Relaxed surfaces of Ni2In3 (P-3m1)

Miller indices refer to the conventional cell with roughly a = 4.4 Å, c = 5.3 Å. A slab's termination, or an adsorbate's site, needn't be the most stable one. Unless it was free, the lattice is the bulk crystal's, which may come from another functional.

A (11-20) slab with H added as an adsorbate (1 H, 24 In and 16 Ni atoms), relaxed in RPBE with the first 20 atoms held:
41
Lattice="5.3987 7.7808 0 -5.3987 7.7808 0 0 0 21.0784" pbc="T T F"
In 0 0 5.743
In 0 7.781 5.743
In -1.9 5.149 5.776
In 3.499 5.149 5.776
In -3.499 10.413 5.776
In 1.9 10.413 5.776
Ni -0.736 2.583 6.072
Ni 0.736 5.198 6.072
Ni -0.736 10.364 6.072
Ni 0.736 12.979 6.072
In -3.455 6.475 8.117
In 1.944 6.475 8.117
In -1.944 9.087 8.117
In 3.455 9.087 8.117
Ni 0.744 1.264 8.156
In 0 3.89 8.214
Ni -0.744 6.517 8.156
Ni 0.744 9.045 8.156
In 0 11.671 8.214
Ni -0.744 14.297 8.156
In -5.396 7.78 10.344
Ni -0.76 2.602 10.429
In -1.899 5.17 10.401
Ni 0.772 5.167 10.427
In 0 7.781 10.356
Ni -0.772 10.395 10.428
In 1.9 10.387 10.406
Ni 0.76 12.958 10.427
In 3.475 5.204 10.494
In -3.475 10.36 10.49
Ni -0.709 6.46 12.504
Ni 0.707 9.102 12.504
Ni 0.632 1.232 12.572
Ni -0.631 14.337 12.576
In 0.033 3.888 12.817
In -3.4 6.379 12.793
In 1.925 6.553 12.828
In -1.928 9.007 12.823
In 3.401 9.168 12.786
In -0.037 11.674 12.816
H -5.371 7.771 13.505

A (11-20) slab with H added as an adsorbate (1 H, 24 In and 16 Ni atoms), relaxed in RPBE with the first 20 atoms held:
41
Lattice="5.3987 7.7808 0 -5.3987 7.7808 0 0 0 21.0784" pbc="T T F"
In 0 0 5.743
In 0 7.781 5.743
In -1.9 5.149 5.776
In 3.499 5.149 5.776
In -3.499 10.413 5.776
In 1.9 10.413 5.776
Ni -0.736 2.583 6.072
Ni 0.736 5.198 6.072
Ni -0.736 10.364 6.072
Ni 0.736 12.979 6.072
In -3.455 6.475 8.117
In 1.944 6.475 8.117
In -1.944 9.087 8.117
In 3.455 9.087 8.117
Ni 0.744 1.264 8.156
In 0 3.89 8.214
Ni -0.744 6.517 8.156
Ni 0.744 9.045 8.156
In 0 11.671 8.214
Ni -0.744 14.297 8.156
Ni -0.767 2.608 10.423
Ni 0.743 5.155 10.409
In 3.454 5.199 10.427
In -5.366 7.769 10.351
In 0.034 7.788 10.384
Ni -0.732 10.391 10.421
In 1.939 10.389 10.423
Ni 0.742 12.927 10.439
In -1.941 5.217 10.457
In -3.457 10.368 10.457
Ni 0.754 1.305 12.51
Ni -0.741 6.472 12.514
Ni -0.773 14.275 12.513
Ni 0.752 9.189 12.572
In -0.01 3.881 12.801
In -3.515 6.516 12.816
In 1.887 6.475 12.803
In -1.904 9.027 12.815
In 3.538 8.998 12.783
In -0.099 11.706 12.814
H 1.717 9.762 13.65

A (01-11) slab (9 In and 6 Ni atoms), relaxed in RPBE:
15
Lattice="4.4923 0 0 -2.2461 6.6544 0 0 0 22.6235" pbc="T T F"
In 2.246 3.78 7.281
Ni 0 5.343 7.762
In 0 0.156 7.897
Ni 2.246 1.376 8.757
In 0 3.046 9.15
In 0 5.886 10.346
Ni 0 0.894 10.691
In 2.246 2.274 11.312
Ni 0 3.655 11.932
In 2.246 5.317 12.278
In 0 1.503 13.473
Ni 2.246 3.173 13.866
In 0 4.393 14.726
Ni 2.246 5.86 14.861
In 2.246 0.769 15.343

A (01-11) slab with H added as an adsorbate (1 H, 18 In and 12 Ni atoms), relaxed in RPBE with the first 16 atoms held:
31
Lattice="2.2461 6.6544 0 -8.9845 0 0 0 0 22.6235" pbc="T T F"
In -6.738 3.78 6.031
In -2.246 3.78 6.031
Ni -4.492 5.343 6.512
Ni 0 5.343 6.512
In -4.492 0.156 6.647
In 0 0.156 6.647
Ni -6.738 1.376 7.507
Ni -2.246 1.376 7.507
In -4.492 3.046 7.9
In 0 3.046 7.9
In -4.492 5.886 9.096
In 0 5.886 9.096
Ni -4.492 0.894 9.441
Ni 0 0.894 9.441
In -6.738 2.274 10.062
In -2.246 2.274 10.062
Ni 0.001 3.644 10.706
Ni -4.496 3.653 10.689
In -6.739 5.301 11.003
In -2.245 5.323 11.016
In -4.514 1.508 12.219
In 0.026 1.464 12.234
Ni -2.226 3.117 12.605
Ni -6.746 3.199 12.732
In -4.385 4.426 13.389
In -0.09 4.43 13.409
Ni -6.726 5.732 13.618
Ni -2.239 5.925 13.626
In -6.743 0.746 14.119
In -2.234 0.781 14.088
H -6.736 4.137 14.1

A (01-11) slab with H added as an adsorbate (1 H, 18 In and 12 Ni atoms), relaxed in RPBE with the first 16 atoms held:
31
Lattice="2.2461 6.6544 0 -8.9845 0 0 0 0 22.6235" pbc="T T F"
In -6.738 3.78 6.031
In -2.246 3.78 6.031
Ni -4.492 5.343 6.512
Ni 0 5.343 6.512
In -4.492 0.156 6.647
In 0 0.156 6.647
Ni -6.738 1.376 7.507
Ni -2.246 1.376 7.507
In -4.492 3.046 7.9
In 0 3.046 7.9
In -4.492 5.886 9.096
In 0 5.886 9.096
Ni -4.492 0.894 9.441
Ni 0 0.894 9.441
In -6.738 2.274 10.062
In -2.246 2.274 10.062
Ni -4.496 3.648 10.685
Ni 0.002 3.669 10.658
In -2.242 5.299 11.028
In -6.74 5.328 11.075
In -4.474 1.481 12.196
In 0.012 1.507 12.181
Ni -2.215 3.148 12.636
Ni -6.723 3.17 12.644
In -4.471 4.384 13.47
In 0.021 4.39 13.486
Ni -2.236 5.863 13.611
Ni -6.713 5.913 13.756
In -6.715 0.8 14.114
In -2.23 0.787 14.111
H -8.794 0.138 15.011
